Relaxed structures from a DFT study of an O vacancy near the interface of amorphous HfO2 on amorphous InGa3Zn2O8

They can include metastable forms and reference structures, such as a clean host or a free molecule. Learned potentials proposed many of the starting structures, and made any amorphous part.

A periodic cell (Ga60Hf80In20O319Zn40), relaxed in HSE06:
519
Lattice="11 11 0 -11 11 0 0 0 25.96" pbc="T T T"
O 6.252 8.394 0.05
Ga 0.754 4.903 0.112
O -4.879 8.593 0.202
O 1.034 12.285 0.334
O 0.508 1.358 0.36
Ga 1.824 9.425 0.531
O -6.713 11.048 0.498
O 4.304 10.964 0.649
O 4.366 5.915 0.718
Ga 1.662 20.298 0.703
O -0.749 5.97 0.809
O 0.269 8.346 0.821
Ga 0.817 15.477 0.795
O 4.498 16.763 0.757
O 3.404 8.489 0.874
O -7.624 8.556 0.884
Zn -6.313 12.904 0.938
O -0.743 16.759 1.041
O 0.177 19.225 1.014
In -1.322 2.51 1.128
O -2.78 9.809 1.13
Zn 4.666 12.894 1.058
In -1.745 13.387 1.089
O 7.684 10.132 1.173
Zn -3.679 11.655 1.262
O 1.692 5.565 1.606
O -3.891 16.562 1.587
O 1.801 16.814 1.649
O -3.85 5.927 1.738
Zn 6.899 7.581 1.703
Zn 7.25 11.948 1.663
Zn -3.832 8.029 1.829
In 9.611 9.749 1.858
Ga -6.423 9.791 1.975
In -0.925 9.839 1.997
O 1.292 10.347 2.037
O -9.932 10.453 2.013
Zn -5.536 15.459 1.973
Ga 1.313 1.335 2.101
Ga 4.569 9.728 2.058
O -8.001 13.111 2.063
Zn 5.693 15.595 2.061
Ga 0.333 6.818 2.229
Ga 1.234 12.333 2.169
O 6.145 13.645 2.187
O 3.135 12.862 2.318
O -2.24 18.703 2.3
O 0.47 3.038 2.384
In 3.347 6.802 2.405
O -0.713 11.982 2.437
O 0.85 14.344 2.376
Ga 0.516 17.924 2.367
O -1.932 7.68 2.53
O 9.311 11.895 2.461
Ga -2.152 16.585 2.51
In 3.461 17.714 2.512
O -2.21 3.78 2.583
Zn 2.485 3.912 2.622
O -4.875 10.764 2.592
O -5.316 13.488 2.599
Ga -2.23 5.656 2.715
O -2.101 14.711 2.69
O 5.204 7.982 2.814
O -5.841 8.051 2.87
O 5.796 11.028 2.959
O 1.601 7.85 3.095
O 1.815 19.068 3.073
O 4.08 4.953 3.325
O -7.434 10.439 3.402
Zn 2.942 14.421 3.378
O -0.464 5.742 3.521
Zn -3.622 13.831 3.521
O 4.282 15.902 3.489
O 3.542 9.947 3.622
Zn -6.804 12.41 3.56
O -0.401 16.94 3.628
Ga -9.207 9.851 3.711
Zn 7.491 13.856 3.672
Ga 1.694 9.65 3.788
Zn 4.052 11.831 3.786
Ga 0.084 4.047 3.904
Ga 0.279 15.245 3.93
O -1.04 20.651 3.968
O -0.833 9.713 4.103
O -9.858 11.771 4.103
O 1.323 11.691 4.205
Ga -4.215 10.65 4.278
O -2.882 17.02 4.252
O -2.847 6.065 4.471
Ga 6.713 10.628 4.476
In 10.03 11.761 4.483
In -2.126 18.938 4.487
O 1.814 4.246 4.564
In -2.004 8.005 4.613
In -0.81 11.854 4.557
Ga 5.317 7.84 4.694
Ga -5.596 7.904 4.705
O -3.957 8.89 4.704
O 6.948 8.863 4.767
O -2.93 11.958 4.793
O 1.947 15.403 4.776
O 3.409 6.91 4.879
O 7.96 11.973 4.946
O 3.402 17.978 4.875
O -0.558 14.004 5.015
O -0.815 2.94 5.052
Ga 3.379 5.046 5.127
O 3.658 13.098 5.165
O -4.345 14.509 5.161
O 6.597 14.562 5.176
O -7.332 13.05 5.264
Ga 3.561 16.2 5.297
Ga -3.809 16.173 5.537
O 1.603 20.378 5.531
O 1.589 9.237 5.61
Ga -3.873 5.202 5.66
O -5.239 6.425 5.734
O 5.847 6.4 5.692
O -5.149 11.288 5.751
O 5.783 11.265 5.952
In -9.105 12.345 5.987
In 1.943 12.319 6.088
Ga 2.718 19.102 6.132
Ga 2.728 7.977 6.19
Zn 5.046 13.899 6.203
Zn -5.954 13.973 6.175
O -6.46 8.745 6.306
O 4.524 8.645 6.397
O -1.32 18.918 6.421
O -0.251 0.342 6.543
O -1.271 7.918 6.53
O -0.169 11.371 6.615
Ga -3.598 12.132 6.597
Zn -0.054 20.358 6.588
Zn 0.002 9.362 6.711
Ga -0.608 3.392 6.814
O 4.002 4.562 6.826
Ga 7.403 12.108 6.76
Ga -0.51 14.456 6.784
O 4.109 15.534 6.925
Ga -6.261 10.475 6.958
Ga 4.733 10.336 7.114
O 1.004 2.652 7.332
O -0.521 5.134 7.324
O -7.977 11.06 7.328
O -3.06 16.211 7.253
O -0.45 16.196 7.268
O -3.131 5.218 7.369
Zn 5.65 7.195 7.398
Zn -5.391 7.316 7.42
O 3.042 11.036 7.397
O 1.076 13.698 7.358
O -4.694 13.292 7.532
O -1.904 13.403 7.505
O -1.963 2.331 7.593
O 6.284 13.306 7.606
Ga -1.877 17.628 7.599
Ga -1.905 6.617 7.657
O 2.013 7.372 7.748
O -2.728 10.829 7.689
O 2.053 18.446 7.701
O 8.266 10.762 7.774
O 7.381 7.639 8.23
O -3.629 7.697 8.191
Ga 9.875 11.643 8.184
Ga -1.16 11.741 8.158
Zn 0.888 5.858 8.307
Zn 0.936 16.913 8.277
O -5.231 10.446 8.459
O 5.77 10.388 8.605
In -3.332 14.611 8.628
O 0.412 20.814 8.62
In -3.348 3.6 8.72
O 0.448 9.764 8.673
Ga 4.183 4.673 8.764
Ga 7.434 9.405 8.845
Ga -3.582 9.475 8.772
Ga -8.799 10.375 8.839
Ga 4.203 15.67 8.841
O 4.526 6.644 8.896
O -6.457 6.69 8.908
Ga 2.206 10.34 8.905
Zn 1.757 2.677 9.03
Zn -5.513 12.486 9.134
Zn 1.781 13.656 9.061
O -7.244 13.879 9.145
O -0.821 6.891 9.244
Zn 5.471 12.489 9.199
O 3.774 13.86 9.19
O -0.8 17.912 9.195
Ga 2.849 18.418 9.442
Ga 2.831 7.372 9.467
O -4.994 15.631 9.537
O 2.346 5.444 9.624
O -7.561 9.211 9.56
O 3.453 9.163 9.574
O 5.989 15.642 9.637
O 2.383 16.469 9.598
O -9.046 11.79 9.948
Ga -0.291 8.684 10.001
O 1.96 11.772 9.989
O -1.11 12.02 9.994
O 9.887 11.984 10.018
Ga -0.268 19.706 9.977
O 8.946 9.317 10.108
O -2.079 9.366 10.061
O -3.832 13.071 10.053
O 7.159 13.053 10.126
In 6.319 6.635 10.174
In -4.692 6.671 10.179
O -4.611 8.884 10.418
O -2.137 15.168 10.406
O -2.161 4.165 10.484
O 6.422 8.826 10.481
O 1.331 7.814 10.622
O 1.339 18.836 10.584
Ga -1.469 5.87 10.71
Ga -6.183 9.88 10.691
Ga 4.853 9.856 10.681
O -6.159 11.692 10.745
Ga -1.445 16.874 10.652
O 1.083 3.152 10.769
O 4.837 11.672 10.797
O 1.121 14.156 10.777
Ga 8.31 11.935 11.022
Ga -2.707 11.96 10.976
O -2.87 6.901 11.141
Zn 0.456 11.436 11.098
Zn -10.519 11.464 11.109
In -7.668 12.988 11.179
In 3.343 12.99 11.21
O -2.857 17.851 11.156
Ga 1.823 4.792 11.429
Ga 1.854 15.813 11.412
Zn -3.752 14.497 11.529
Ga -3.08 8.857 11.611
Zn 7.229 14.473 11.598
O 3.515 3.996 11.714
O -0.054 5.33 11.73
Ga 7.958 8.8 11.664
O 3.551 15.024 11.697
O -0.025 16.338 11.67
O 0.057 9.584 11.826
O 0.104 20.613 11.832
O 5.098 6.643 11.864
O -5.894 6.676 11.883
In -0.718 14.149 11.999
In -0.732 3.154 12.062
O -3.35 10.72 12.161
O 7.715 10.677 12.213
O 4.501 9.33 12.386
O -6.514 9.357 12.393
Ga 4.727 5.032 12.522
Ga 1.131 8.018 12.496
O -2.617 13.114 12.46
O 8.365 13.094 12.52
Ga 4.744 16.06 12.54
Ga 1.137 19.048 12.474
O -0.005 1.29 12.81
O 2.094 6.302 12.838
O 0.024 12.296 12.799
O 2.114 17.338 12.802
O -8.174 11.952 12.907
O 2.86 11.959 12.937
O -4.777 15.083 12.97
O 6.234 15.122 13.024
Zn 5.7 8.033 13.18
Zn -5.303 8.069 13.188
O -3.406 8.299 13.309
O 1.304 14.753 13.319
O 1.264 3.72 13.353
O -0.403 7.407 13.448
O 7.601 8.236 13.351
Zn -0.592 10.418 13.44
O -0.406 18.423 13.387
Zn 10.406 10.415 13.457
Zn -7.582 10.218 13.629
Zn 3.456 10.209 13.623
O -1.273 15.194 13.779
Hf 0.251 16.537 13.841
O -1.302 4.191 13.855
Hf 0.244 5.512 13.909
O 2.115 8.601 14.049
Hf 1.569 1.931 14.091
Hf -3.591 11.79 14.052
Hf 7.438 11.791 14.1
Hf 1.593 12.977 14.063
O 2.096 19.614 14.061
O 4.304 5.226 14.371
O 4.299 16.243 14.384
Zn -2.074 7.557 14.476
Zn -2.075 18.465 14.509
Hf 3.188 6.913 14.708
O -2.076 10.671 14.669
O 8.951 10.67 14.729
O -5.269 13.006 14.706
O 5.756 13.023 14.734
Hf 3.18 17.929 14.7
O -6.067 7.922 14.968
O 4.938 7.919 14.966
O 0.526 10.736 15.044
Hf -5.263 14.996 15.041
O -10.435 10.794 15.052
Hf 5.721 15.008 15.08
O -4.863 10.594 15.257
O 6.134 10.603 15.273
O -2.514 13.121 15.278
O 1.668 16.678 15.331
O 1.672 5.675 15.389
O 8.489 13.111 15.36
O -7.698 10.549 15.536
O 3.308 10.57 15.521
O -7.964 13.405 15.497
O 3.068 13.461 15.477
O -3.669 16.033 15.577
O -0.923 16.94 15.582
O 0.408 2.19 15.748
O -3.681 5.018 15.674
O -0.902 5.904 15.671
O 0.448 13.155 15.724
Hf -1.859 15.069 15.765
Hf -1.857 4.064 15.856
Hf -1.044 11.826 16.044
O -3.01 7.902 16.113
Hf 9.967 11.832 16.11
Hf -6.387 11.949 16.098
Hf 4.605 11.972 16.101
O -3.031 18.891 16.14
Hf -9.431 9.444 16.172
Hf 1.585 9.435 16.154
Hf -4.827 8.823 16.421
Hf 6.178 8.838 16.423
O 2.75 7.681 16.595
O 2.713 18.658 16.607
O 0.021 8.076 16.736
O 0.009 19.082 16.698
O -5.569 14.947 17.045
O -0.02 15.107 16.992
Hf 0.688 17.18 17.042
O -0.043 4.058 17.112
Hf 0.678 6.157 17.105
Hf 1.849 13.979 17.117
O 5.39 14.937 17.084
Hf 1.831 2.94 17.152
O -0.922 10.36 17.449
O 5.513 7.133 17.545
O 10.17 10.345 17.472
O -5.485 7.151 17.569
O -5.037 12.188 17.583
O 5.912 12.161 17.626
Hf -1.858 8.458 17.73
O -2.523 15.264 17.681
Hf -1.852 19.475 17.727
O -2.551 4.221 17.788
O -1.443 12.842 17.787
Hf -4.123 16.576 17.801
O -1.46 1.775 17.902
Hf -4.16 5.544 17.855
O -3.516 9.635 17.893
O 4.969 9.635 17.945
O -6.055 9.688 17.902
O 7.512 9.693 17.893
O -8.814 10.033 17.926
O 2.139 10.114 17.878
O -7.476 12.846 17.881
O 3.477 12.861 17.875
O 2.191 4.777 18.007
O 2.169 15.815 17.992
Hf 3.721 8.005 18.43
O 1.098 1.693 18.538
Hf -7.304 8.06 18.451
O 1.034 12.765 18.515
O -2.745 6.795 18.677
O -2.742 17.837 18.658
Hf -5.716 13.796 18.79
Hf 5.239 13.779 18.825
Hf -0.885 14.651 18.84
O -0.22 16.784 18.873
Hf -0.942 3.589 18.958
O -0.238 5.695 18.951
O 1.681 7.428 18.961
O 1.692 18.535 19.037
Hf -4.569 10.918 19.167
Hf 6.392 10.894 19.226
Hf -0.864 11.445 19.166
Hf 10.063 11.33 19.254
Hf -8.291 11.46 19.309
Hf 2.632 11.5 19.32
O -0.855 8.366 19.539
O 6.185 15.62 19.51
O -4.811 15.671 19.46
O -0.862 19.477 19.546
O 3.848 17.379 19.644
O 3.861 6.359 19.653
O -4.058 13.067 19.748
O 6.879 13.017 19.804
Hf 1.779 5.527 19.911
Hf 1.778 16.634 19.911
O -2.581 10.785 20.028
O -6.343 11.901 19.973
O 4.569 11.922 19.984
O -7.696 9.403 20.137
O 3.257 9.357 20.059
O 0.779 10.711 20.125
O 8.348 10.75 20.129
O -10.217 10.796 20.238
O -2.092 15.558 20.185
O 0.781 3.784 20.309
O -1.098 13.089 20.327
O 0.715 14.926 20.311
O -1.085 1.99 20.433
O -2.074 4.489 20.419
Hf 0.994 8.709 20.45
Hf -1.53 17.53 20.436
Hf -1.548 6.499 20.459
O -6.748 14.4 20.465
O 4.164 14.452 20.458
Hf 0.984 19.768 20.566
O -4.841 9.773 20.875
O 6.123 9.742 20.965
O 2.25 12.643 21.128
Hf -3.401 14.386 21.104
Hf 4.723 5.306 21.204
O -8.56 12.528 21.16
Hf 7.423 14.324 21.233
O 0.415 6.723 21.257
O -2.957 7.699 21.3
Hf 4.653 16.33 21.253
O 0.397 17.807 21.272
O -2.982 18.651 21.303
Hf 0.59 2.13 21.5
Hf 0.454 13.373 21.582
O 2.679 5.49 21.732
Hf -2.866 9.665 21.703
Hf 8.098 9.586 21.819
O 2.621 16.638 21.754
Hf 4.354 9.043 21.86
Hf -6.581 9.089 21.899
O -4.435 4.985 22.033
O -5.759 7.217 21.982
O 5.257 7.161 22.015
O -0.681 9.436 21.951
Hf -6.773 12.99 22.035
Hf 4.102 13.034 22.023
O -4.401 15.879 22.003
O -0.743 20.392 21.979
O 2.273 8.395 22.098
O 2.252 19.471 22.206
O -4.685 13.086 22.443
O -1.9 16.694 22.424
O 4.146 10.977 22.49
O 6.101 13.229 22.495
O -2.087 13.848 22.61
O -1.936 5.883 22.671
O -6.663 10.992 22.683
O -2.439 2.816 22.857
O 0.418 3.382 23.05
Hf 1.639 6.694 23.032
Hf -3.853 6.758 22.955
O -6.734 14.854 22.974
O 4.151 15.029 22.965
Hf -3.754 17.611 22.968
Hf 1.557 17.758 23.138
O 0.41 0.86 23.247
O 0.488 14.583 23.152
O -4.027 8.842 23.295
O -2.546 11.009 23.266
O 0.403 12.026 23.263
O 7.223 8.604 23.513
O 8.631 10.722 23.482
Hf -1.365 4.285 23.725
Hf 0.05 10.082 23.66
Hf -0.391 21.065 23.799
Hf -3.408 12.75 23.86
Hf -1.307 15.399 23.886
O 0.582 8.149 24.015
O -6.786 8.921 24.046
O 4.317 8.97 23.99
O 3.177 12.75 24.014
O -7.936 12.678 24.099
O 0.333 19.166 24.105
O 0.219 5.771 24.384
O 3.097 6.37 24.361
Hf 6.996 13.343 24.409
O 0.174 16.781 24.431
O 3.067 17.4 24.447
O 5.774 5.935 24.473
O -5.218 6.11 24.508
Hf 3.964 10.903 24.54
Hf -7.429 10.764 24.608
O 6.07 11.381 24.639
Hf 1.155 2.201 24.664
Hf 1.295 13.276 24.703
Hf 4.04 4.524 24.818
O 1.946 10.222 24.842
O -2.532 17.22 24.768
O -3.054 4.193 24.864
O -2.762 7.254 24.901
O -2.937 14.471 24.891
Hf 4.042 15.535 24.87
O -1.315 9.502 24.977
O -9.299 10.211 25.043
Hf -3.384 9.61 25.055
Hf 7.442 9.927 25.113
O -4.234 11.455 25.228
Hf -0.798 7.414 25.269
Hf 4.634 7.461 25.328
O 2.196 3.871 25.401
Hf -6.437 7.495 25.421
O -1.553 20.253 25.413
O -0.444 3.538 25.48
O 5.355 14.07 25.472
Hf -0.885 18.194 25.451
O 2.294 14.869 25.614
O -0.386 14.4 25.671
Zn -3.94 15.947 25.702
Zn -3.724 5.693 25.813
O 8.146 12.591 25.883
O -5.725 14.464 25.957
